Relaxed structures from a DFT study of a free-standing (110) film of 5 cation layers cut from rock salt (Fm-3m) ZnO; bare

They can include metastable forms, forms that only their symmetry keeps from distorting, and reference structures, such as a clean host or a free molecule. Many lattices were held, and may come from another functional. Learned potentials proposed many of the starting structures, and made any amorphous part.

A film (5 O and 5 Zn atoms), relaxed in r2SCAN+rVV10:
10
Lattice="3.0118 0 0 0 4.2594 0 0 0 19.9" pbc="T T F"
Zn 0.007 0.014 7.05
O 0.006 2.141 6.995
O 1.514 0.012 8.421
Zn 1.512 2.143 8.368
Zn 0.007 0.014 9.95
O 0.014 2.141 9.95
O 1.517 0.012 11.479
Zn 1.515 2.144 11.531
Zn 0.01 0.016 12.85
O 0.009 2.142 12.905
